Relaxed structures from a DFT study of an O vacancy near the interface of amorphous Al2O3 on ZnO(11-20)

They can include metastable forms and reference structures, such as a clean host or a free molecule. Learned potentials proposed many of the starting structures, and made any amorphous part.

A reaction's end (Al50HO138Zn64, charge +1), relaxed in HSE06:
253
Lattice="11.2082 0 0 0 10.4233 0 0 0 24.4161" pbc="T T T"
Zn 7.536 2.706 0.258
O 3.939 7.172 0.512
O 9.68 1.751 0.568
Zn 3.836 5.168 0.613
O 7.562 10.053 0.589
Zn 9.558 10.213 0.576
O 1.866 4.632 0.742
O 7.564 4.61 0.708
O 3.783 2.091 0.838
Zn 1.864 2.633 0.784
O 9.479 7.291 0.824
Zn 1.985 7.92 0.769
Zn 7.637 7.938 0.828
O 1.997 9.822 0.798
Zn 3.74 0.08 0.93
Zn 9.319 5.26 0.92
O 6.722 2.095 2.197
Zn 6.727 0.141 2.301
Zn 10.349 2.537 2.251
O 4.732 4.664 2.286
Zn 6.647 5.212 2.259
Zn 4.831 7.819 2.267
O 4.872 9.811 2.335
O 10.383 9.786 2.33
Zn 1.036 10.413 2.347
O 1.041 1.983 2.381
Zn 4.879 2.695 2.394
O 10.406 4.54 2.366
O 1.123 7.196 2.432
O 6.688 7.215 2.363
Zn 10.475 7.83 2.431
Zn 1.037 5.242 2.462
O 9.479 1.981 3.926
Zn 7.617 2.641 3.858
O 7.588 4.615 3.932
O 3.915 7.224 3.922
O 7.614 9.809 3.898
Zn 9.482 0 3.952
O 3.906 1.987 3.95
Zn 2.026 2.589 3.98
O 2.022 4.573 4.006
Zn 3.876 5.245 3.959
Zn 9.464 5.188 3.997
O 9.495 7.173 4.013
Zn 7.624 7.821 3.98
Zn 2.045 7.85 4.029
O 2.029 9.823 3.982
Zn 3.906 10.421 3.963
Zn 6.71 0 5.537
O 6.713 1.984 5.516
Zn 10.432 2.587 5.541
O 1.096 1.974 5.606
Zn 4.844 2.609 5.568
O 4.817 4.594 5.572
O 10.431 4.57 5.602
Zn 1.092 5.197 5.63
Zn 6.693 5.212 5.563
O 1.109 7.179 5.64
O 6.71 7.193 5.616
Zn 4.841 7.812 5.573
Zn 10.44 7.798 5.625
O 4.843 9.79 5.569
O 10.431 9.78 5.569
Zn 1.09 10.415 5.597
Zn 7.658 2.581 7.134
O 7.652 9.775 7.148
O 3.916 1.966 7.185
O 9.528 1.953 7.187
Zn 2.044 2.585 7.218
O 2.034 4.567 7.246
O 7.64 4.563 7.173
Zn 3.901 5.198 7.206
Zn 9.511 5.18 7.233
O 3.923 7.179 7.217
Zn 7.656 7.8 7.23
O 2.037 9.777 7.208
Zn 3.905 10.405 7.179
Zn 9.52 10.391 7.204
O 9.527 7.163 7.27
Zn 2.046 7.798 7.256
O 6.745 1.945 8.776
Zn 4.88 2.584 8.78
Zn 10.474 2.574 8.789
O 4.838 4.567 8.836
Zn 6.71 5.185 8.781
Zn 4.883 7.791 8.828
O 10.456 9.739 8.825
O 4.857 9.767 8.785
Zn 1.106 10.397 8.824
Zn 6.725 10.384 8.767
O 1.138 1.961 8.87
O 10.452 4.556 8.864
Zn 1.12 5.166 8.879
O 1.142 7.151 8.911
O 6.757 7.162 8.893
Zn 10.472 7.761 8.88
O 7.684 9.695 10.338
O 9.559 1.917 10.419
O 3.98 1.96 10.407
Zn 7.696 2.575 10.361
O 7.644 4.553 10.379
O 2.051 9.736 10.406
Zn 3.906 10.394 10.381
Zn 9.53 10.357 10.447
Zn 2.116 2.576 10.47
O 2.044 4.569 10.521
Zn 9.53 5.097 10.516
Zn 3.926 5.171 10.465
O 4.016 7.149 10.49
Zn 7.705 7.734 10.513
Zn 2.149 7.773 10.473
O 9.592 7.107 10.588
O 6.759 1.841 12.001
Zn 10.618 2.369 11.998
O 4.887 9.742 11.966
Zn 6.76 10.251 11.984
O 1.308 1.855 12.148
Zn 4.862 2.52 12.077
O 10.475 4.36 12.114
O 4.879 4.549 12.144
Zn 6.808 5.107 12.091
Zn 10.588 7.839 12.073
O 10.495 9.798 12.091
Zn 1.218 10.313 12.121
Zn 1.113 5.109 12.21
O 1.233 7.171 12.244
Zn 4.947 7.748 12.151
O 6.857 7.091 12.336
O 7.986 4.046 13.165
O 2.611 9.444 13.245
O 7.929 9.38 13.237
O 9.293 1.511 13.417
O 3.715 1.633 13.396
Al 7.719 2.367 13.408
H 8.92 6.166 13.387
O 3.741 6.816 13.447
O 2.404 4.226 13.465
Al 4.112 10.337 13.547
Al 3.973 5.059 13.64
Al 2.267 7.785 13.598
Al 9.627 4.673 13.716
Al 7.989 7.647 13.704
Al 2.161 2.413 13.775
Al 9.553 9.986 13.782
O 9.85 8.083 14.066
O 0.077 5.531 14.331
O 0.533 2.848 14.379
O 11.058 0.18 14.595
O 5.422 9.938 14.557
O 6.753 1.905 14.791
Al 10.377 1.876 14.864
O 4.921 4.243 14.886
Al 10.98 7.099 15.037
O 9.482 3.605 15.144
O 1.23 8.107 15.057
Al 1.275 4.371 15.244
Al 6.813 0.144 15.336
O 7.534 7.241 15.385
O 8.601 10.301 15.504
O 2.401 0.375 15.714
O 2.743 5.557 15.72
Al 0.984 9.843 15.704
O 2.497 2.993 15.766
Al 6.103 3.134 15.907
Al 3.758 4.15 16.277
O 4.944 7.668 16.319
O 6.866 4.759 16.367
Al 6.205 6.416 16.481
O 10.196 1.75 16.636
O 10.244 6.726 16.581
Al 10.071 3.503 16.799
O 0.366 4.431 16.825
Al 8.651 7.408 16.768
Al 3.142 1.501 16.853
O 4.622 2.684 16.932
Al 3.436 6.751 16.985
O 6.377 10.342 17.041
Al 9.468 0.107 17.082
O 11.122 9.691 17.186
O 7.213 2.52 17.295
O 4.597 5.396 17.468
Al 5.021 9.115 17.589
O 1.743 6.845 17.729
O 3.94 0.068 17.836
O 8.809 8.823 17.793
Al 7.46 4.156 17.891
O 7.311 6.831 17.888
Al 0.223 5.923 17.963
O 9.19 4.333 18.112
Al 6.999 1.085 18.256
O 2.16 1.613 18.439
O 3.896 7.897 18.419
O 8.684 0.708 18.628
Al 11.088 9.009 18.841
O 2.805 4.171 18.858
Al 4.535 4.477 19.025
Al 7.588 8.258 18.969
Al 1.348 3.059 19.132
O 10.675 7.273 19.104
Al 2.83 0.139 19.183
O 6.29 4.106 19.21
Al 2.376 7.67 19.16
O 6.116 9.183 19.181
O 1.627 9.247 19.296
O 10.889 2.382 19.383
O 0.382 4.736 19.35
Al 9.981 3.939 19.738
O 6.287 1.456 19.941
Al 9.697 1.25 20.078
O 10.397 9.934 20.19
O 8.644 2.771 20.271
O 2.189 6.638 20.484
O 8.15 7.745 20.528
Al 5.682 10.28 20.511
Al 6.978 3.098 20.55
Al 9.797 6.95 20.645
Al 2.385 4.819 20.691
O 3.889 10.319 20.662
O 4.237 4.738 20.763
O 1.804 3.069 20.882
O 9.475 5.222 20.884
O 6.881 4.373 21.793
O 11.037 7.609 21.755
O 6.635 9.648 21.853
O 1.378 0.179 22.03
O 10.134 1.179 21.954
Al 10.88 9.942 21.952
Al 5.302 5.078 22.113
Al 1.606 7.096 22.143
Al 7.098 7.778 22.145
Al 1.658 1.979 22.206
O 5.46 6.837 22.154
O 1.864 5.283 22.371
Al 3.123 10.115 22.35
Al 8.665 4.938 22.497
O 2.933 8.277 22.524
O 3.304 1.577 22.722
O 8.482 6.775 22.776
O 8.783 3.295 23.081
Al 10.122 2.273 23.356
Al 4.574 7.925 23.41
O 10.17 9.22 23.42
O 0.676 2.773 23.482
O 4.631 4.165 23.492
Al 10.232 7.362 23.542
O 6.126 1.569 23.623
O 10.312 5.314 23.575
O 4.514 9.808 23.568
Al 6.359 10.159 23.617
Al 4.559 2.391 23.672
Al 0.854 5.09 23.763
O 6.387 8.244 23.815
O 0.876 6.991 23.902

A reaction's end (Al50HO138Zn64, charge +1), relaxed in HSE06:
253
Lattice="11.2082 0 0 0 10.4233 0 0 0 24.4161" pbc="T T T"
Zn 7.552 2.71 0.251
O 3.958 7.173 0.499
O 9.682 1.759 0.567
Zn 3.85 5.168 0.608
O 7.568 10.051 0.592
Zn 9.563 10.22 0.58
O 1.877 4.636 0.738
O 7.574 4.609 0.713
O 3.794 2.092 0.827
Zn 1.873 2.634 0.777
O 9.482 7.294 0.811
Zn 2.005 7.923 0.77
Zn 7.639 7.936 0.816
O 2.013 9.822 0.807
Zn 3.756 0.082 0.921
Zn 9.329 5.261 0.91
O 6.725 2.088 2.2
Zn 6.732 0.134 2.304
Zn 10.355 2.533 2.253
O 4.739 4.658 2.285
Zn 6.654 5.205 2.262
Zn 4.838 7.814 2.26
O 4.877 9.806 2.335
O 10.388 9.785 2.336
Zn 1.042 10.411 2.349
O 1.048 1.981 2.375
Zn 4.883 2.688 2.391
O 10.413 4.536 2.359
O 1.129 7.191 2.424
O 6.694 7.209 2.353
Zn 10.481 7.827 2.417
Zn 1.045 5.237 2.459
O 3.908 1.975 3.946
O 9.483 1.97 3.927
Zn 7.62 2.627 3.859
O 7.592 4.602 3.937
O 3.918 7.213 3.912
O 7.616 9.797 3.906
Zn 2.027 2.577 3.98
O 2.027 4.562 4.003
Zn 3.881 5.232 3.957
Zn 9.469 5.175 3.991
O 9.498 7.16 3.992
Zn 2.049 7.84 4.023
Zn 7.627 7.808 3.973
O 2.029 9.813 3.987
Zn 3.907 10.409 3.961
Zn 9.485 10.412 3.961
O 6.713 1.962 5.516
Zn 10.431 2.566 5.548
Zn 6.711 10.4 5.547
O 1.097 1.956 5.606
Zn 4.843 2.588 5.566
O 10.432 4.549 5.598
O 4.82 4.573 5.572
Zn 1.092 5.18 5.623
Zn 6.695 5.192 5.566
O 1.108 7.162 5.627
O 6.707 7.172 5.605
Zn 4.841 7.796 5.565
Zn 10.44 7.783 5.602
O 4.84 9.774 5.572
O 10.424 9.767 5.587
Zn 1.085 10.398 5.602
Zn 7.655 2.553 7.132
O 3.915 1.945 7.184
O 9.521 1.923 7.191
Zn 2.042 2.561 7.222
O 2.035 4.543 7.24
O 7.638 4.537 7.186
Zn 3.902 5.174 7.204
Zn 9.513 5.155 7.227
O 9.517 7.136 7.227
O 3.919 7.154 7.202
Zn 2.045 7.774 7.245
Zn 7.647 7.766 7.225
O 7.639 9.745 7.17
O 2.029 9.755 7.215
Zn 3.9 10.383 7.182
Zn 9.509 10.362 7.232
O 6.734 1.914 8.774
Zn 10.47 2.508 8.802
Zn 4.867 2.558 8.784
O 4.836 4.545 8.847
Zn 6.713 5.147 8.791
Zn 4.85 7.765 8.825
Zn 10.474 7.752 8.829
O 4.839 9.742 8.796
Zn 6.714 10.349 8.792
Zn 1.09 10.37 8.828
O 1.14 1.931 8.872
O 10.439 4.493 8.859
Zn 1.098 5.132 8.861
O 1.134 7.115 8.885
O 6.724 7.125 8.881
O 10.436 9.729 8.87
Zn 7.726 2.475 10.339
O 9.583 1.83 10.446
O 3.965 1.933 10.408
O 7.649 4.467 10.419
Zn 3.871 5.161 10.44
O 9.543 7.07 10.426
O 2.004 9.727 10.433
O 7.67 9.709 10.39
Zn 3.867 10.364 10.386
Zn 2.089 2.507 10.504
O 2.013 4.511 10.504
Zn 9.522 5.101 10.478
O 3.945 7.136 10.473
Zn 7.693 7.743 10.472
Zn 2.058 7.762 10.489
Zn 9.564 10.239 10.578
Zn 6.671 5.162 11.931
O 6.775 1.897 12.031
Zn 10.615 2.386 12.009
O 4.885 9.752 11.962
Zn 4.838 2.512 12.068
O 10.451 4.38 12.142
O 4.822 4.538 12.135
Zn 4.87 7.76 12.123
Zn 6.767 10.236 12.063
O 1.269 1.795 12.191
Zn 1.163 5.112 12.179
O 1.165 7.147 12.242
Zn 10.31 7.49 12.209
Zn 1.116 10.227 12.164
O 6.778 7.089 12.256
O 10.441 9.551 12.265
O 2.605 9.422 13.225
O 7.964 9.31 13.275
O 3.703 1.64 13.386
O 9.275 1.673 13.399
Al 7.692 2.429 13.437
O 7.745 4.258 13.393
O 3.699 6.807 13.433
O 2.393 4.213 13.474
Al 4.086 10.344 13.534
Al 7.969 7.56 13.6
Al 2.218 7.771 13.583
Al 9.854 4.931 13.744
Al 3.948 5.058 13.659
Al 2.144 2.384 13.823
Al 9.531 9.876 13.962
H 7.492 4.572 14.281
O 0.524 2.907 14.407
O 0.207 5.645 14.414
O 5.439 10.003 14.516
O 11.032 0.246 14.601
Al 10.352 1.936 14.836
O 6.715 1.985 14.799
O 4.914 4.254 14.902
O 9.706 8.227 14.877
O 9.491 3.816 15.1
O 1.27 8.177 15.09
O 7.454 7.102 15.237
Al 1.326 4.389 15.28
Al 11.062 7.152 15.259
Al 6.776 0.232 15.355
O 8.557 0.075 15.495
O 2.39 0.473 15.624
O 2.772 5.582 15.729
Al 0.985 9.915 15.696
O 2.52 3.019 15.773
Al 6.063 3.136 15.97
Al 3.762 4.181 16.314
O 6.875 4.746 16.335
O 4.952 7.696 16.32
Al 6.232 6.435 16.446
Al 8.743 7.559 16.476
O 10.15 1.861 16.596
O 10.258 6.614 16.716
Al 3.137 1.521 16.845
Al 10.086 3.613 16.759
O 0.434 4.423 16.866
O 4.608 2.702 16.975
Al 3.462 6.779 16.997
O 6.349 10.394 17.04
Al 9.478 0.187 17.071
O 11.158 9.796 17.199
O 7.202 2.541 17.316
O 4.628 5.419 17.472
Al 5.033 9.12 17.596
O 1.757 6.867 17.726
O 8.836 8.887 17.665
O 3.903 0.049 17.782
O 7.38 6.892 17.752
Al 7.483 4.191 17.883
Al 0.232 5.942 18.012
O 9.206 4.337 18.121
Al 7.015 1.098 18.27
O 2.171 1.627 18.428
O 3.917 7.904 18.442
O 8.702 0.735 18.63
O 2.824 4.191 18.837
Al 11.11 9.056 18.838
Al 7.657 8.261 18.86
Al 4.553 4.499 19.03
Al 1.36 3.076 19.119
O 10.724 7.33 19.136
O 6.171 9.199 19.146
Al 2.847 0.154 19.172
O 6.314 4.143 19.208
Al 2.383 7.69 19.164
O 1.646 9.271 19.298
O 10.91 2.393 19.398
O 0.405 4.752 19.383
Al 9.997 3.946 19.741
O 6.3 1.471 19.941
Al 9.714 1.267 20.091
O 10.409 9.958 20.192
O 8.661 2.783 20.286
Al 6.994 3.118 20.544
O 2.203 6.652 20.483
O 8.163 7.762 20.461
Al 5.717 10.277 20.491
Al 9.805 6.982 20.644
O 3.921 10.324 20.637
Al 2.388 4.832 20.685
O 4.244 4.744 20.763
O 1.835 3.075 20.87
O 9.492 5.244 20.871
O 6.897 4.386 21.791
O 11.052 7.64 21.762
O 6.659 9.655 21.84
O 1.399 0.186 22.019
O 10.148 1.184 21.962
Al 10.899 9.946 21.954
Al 5.316 5.088 22.109
O 5.475 6.847 22.132
Al 1.62 7.112 22.14
Al 7.114 7.793 22.101
Al 1.679 1.987 22.195
Al 3.148 10.124 22.332
O 1.872 5.295 22.366
Al 8.687 4.954 22.479
O 2.952 8.288 22.514
O 3.327 1.581 22.707
O 8.508 6.802 22.732
O 8.809 3.317 23.081
Al 10.138 2.282 23.356
Al 4.594 7.93 23.397
O 10.188 9.237 23.43
O 0.694 2.77 23.477
O 4.647 4.17 23.487
Al 10.248 7.38 23.536
O 6.146 1.574 23.619
O 10.326 5.336 23.568
O 4.534 9.815 23.559
Al 6.378 10.161 23.609
Al 4.577 2.394 23.664
Al 0.868 5.112 23.762
O 6.408 8.246 23.791
O 0.894 7.004 23.901
